Relaxed structures: Hg0.125Cd0.125Mg0.75Te/Hg0.3125Mg0.6875Se0.3125Te0.6875 on Zn0.1875Cd0.8125Te(001)

Each layer is strained to the substrate's lattice, and an alloy is one quasirandom cell.

Bulk Hg0.125Cd0.125Mg0.75Te, strained in its (001) plane (2 Cd, 2 Hg, 12 Mg and 16 Te atoms), relaxed in r2SCAN+rVV10:
32
Lattice="9.1146 0 0 0 9.1146 0 0 0 13.0068" pbc="T T T"
Cd 0.012 0.002 0.832
Mg 4.557 0.005 0.805
Hg 0.009 4.552 0.819
Mg 4.556 4.554 0.798
Te 6.811 0.047 2.441
Te 6.806 4.514 2.443
Te 2.317 0.001 2.464
Te 2.324 4.556 2.466
Mg 2.278 2.279 4.067
Mg 6.837 2.279 4.115
Mg 2.278 6.836 4.063
Hg 6.832 6.837 4.062
Te 0.012 2.28 5.696
Te 4.547 2.279 5.699
Te 0.033 6.837 5.712
Te 4.518 6.835 5.723
Mg 0.002 0.001 7.315
Mg 4.555 0.001 7.316
Mg 0.002 4.557 7.315
Mg 4.556 4.555 7.317
Te 2.278 -0.001 8.939
Te 6.835 0.031 8.914
Te 6.835 4.526 8.915
Te 2.279 4.558 8.939
Mg 2.285 2.28 10.555
Mg 6.831 2.279 10.568
Mg 2.28 6.835 10.552
Cd 6.812 6.835 10.55
Te 0.006 2.265 12.145
Te 4.557 2.278 12.185
Te 0.014 6.844 12.167
Te 4.522 6.838 12.212

Bulk Hg0.3125Mg0.6875Se0.3125Te0.6875, strained in its (001) plane (5 Hg, 11 Mg, 5 Se and 11 Te atoms), relaxed in r2SCAN+rVV10:
32
Lattice="9.1146 0 0 0 9.1146 0 0 0 12.2873" pbc="T T T"
Mg 0 4.556 0.54
Mg 4.557 4.685 0.645
Mg 4.72 8.992 0.686
Hg 9.082 9.1 0.71
Te 2.252 4.564 2.174
Te 6.862 4.65 2.152
Te 2.349 9.073 2.231
Se 6.814 9.113 2.193
Hg 6.81 2.295 3.734
Mg 6.844 7.004 3.674
Mg 2.277 2.288 3.77
Mg 2.277 6.787 3.831
Te 4.609 6.758 5.337
Te 9.066 6.754 5.317
Te 0 2.337 5.38
Te 4.535 2.313 5.405
Hg 0.042 9.075 6.891
Hg 4.555 9.068 6.969
Mg 4.677 4.56 7.086
Mg 8.976 4.587 7.078
Te 2.26 4.599 8.544
Se 6.835 4.653 8.532
Te 6.877 9.034 8.561
Te 2.265 9.078 8.621
Hg 6.856 2.329 9.981
Mg 2.133 2.295 10.102
Mg 6.839 6.71 10.141
Mg 2.276 6.823 10.249
Se 9.103 2.311 11.527
Se 4.595 6.844 11.5
Se 9.083 6.782 11.476
Te 4.523 2.276 11.559

A superlattice of the two layers (3 Cd, 11 Hg, 34 Mg, 6 Se and 42 Te atoms), relaxed in r2SCAN:
96
Lattice="9.1146 0 0 0 9.1146 0 0 0 37.9583" pbc="T T T"
Hg 9.105 4.542 0.843
Mg 4.572 4.57 0.82
Cd 0.012 -0.001 0.909
Mg 4.554 9.101 0.863
Te 2.325 0.002 2.519
Te 6.801 0.049 2.494
Te 6.799 4.509 2.481
Te 2.325 4.558 2.472
Mg 2.283 2.291 4.09
Mg 6.838 2.279 4.143
Mg 2.27 6.826 4.085
Hg 6.823 6.831 4.104
Te 0.017 2.281 5.705
Te 4.546 2.283 5.712
Te 0.035 6.834 5.736
Te 4.502 6.833 5.747
Mg 0.007 0.008 7.318
Mg 4.547 0.01 7.319
Mg 0.006 4.549 7.32
Mg 4.548 4.548 7.322
Te 2.278 0 8.929
Te 6.833 0.035 8.899
Te 6.834 4.522 8.899
Te 2.278 4.554 8.928
Mg 2.298 2.28 10.527
Mg 6.823 2.282 10.545
Mg 2.291 6.832 10.521
Cd 6.818 6.833 10.532
Te 0.011 2.27 12.095
Te 4.554 2.282 12.148
Te 0.03 6.837 12.133
Te 4.519 6.831 12.178
Mg 4.55 0.006 13.749
Cd 0.015 0.008 13.786
Hg 0.021 4.544 13.797
Mg 4.538 4.549 13.762
Te 2.323 0.012 15.407
Te 6.802 0.043 15.368
Te 6.794 4.503 15.386
Te 2.329 4.548 15.459
Mg 2.304 2.252 17.044
Mg 6.819 2.262 17.038
Hg 6.814 6.834 16.988
Mg 2.287 6.865 17.005
Te 9.109 2.276 18.595
Te 0.018 6.822 18.612
Te 4.572 2.243 18.654
Te 4.519 6.885 18.667
Mg 0.002 4.538 20.195
Mg 4.551 4.557 20.179
Mg 4.702 0.011 20.322
Hg 9.098 9.108 20.301
Te 6.829 4.635 21.741
Se 6.813 0.013 21.809
Te 2.281 4.547 21.776
Te 2.352 0 21.877
Mg 6.826 7.001 23.258
Mg 2.275 2.307 23.408
Hg 6.808 2.293 23.353
Mg 2.293 6.797 23.405
Te 9.069 6.748 24.879
Te 4.607 6.759 24.933
Te 4.536 2.333 25.028
Te 9.112 2.343 24.994
Hg 0.047 9.06 26.469
Hg 4.552 9.07 26.557
Mg 4.687 4.581 26.683
Mg 8.979 4.598 26.653
Te 2.26 4.593 28.117
Se 6.847 4.653 28.108
Te 6.881 9.028 28.145
Te 2.262 9.077 28.213
Hg 6.854 2.329 29.553
Mg 2.134 2.3 29.677
Mg 6.849 6.701 29.698
Mg 2.271 6.809 29.802
Se 4.598 6.831 31.044
Se 9.083 6.763 31.034
Te 4.522 2.287 31.137
Se 9.106 2.321 31.101
Mg 9.109 4.557 32.399
Mg 4.559 4.702 32.498
Mg 4.723 8.976 32.501
Hg 9.074 9.088 32.531
Te 2.252 4.597 34.028
Te 6.86 4.65 34.018
Te 2.354 9.068 34.023
Se 6.804 9.074 34.021
Mg 2.296 2.28 35.541
Hg 6.803 2.268 35.546
Mg 6.845 6.991 35.539
Mg 2.278 6.829 35.663
Te 0.027 2.237 37.142
Te 4.512 2.258 37.215
Te 4.595 6.857 37.194
Te 9.086 6.869 37.178
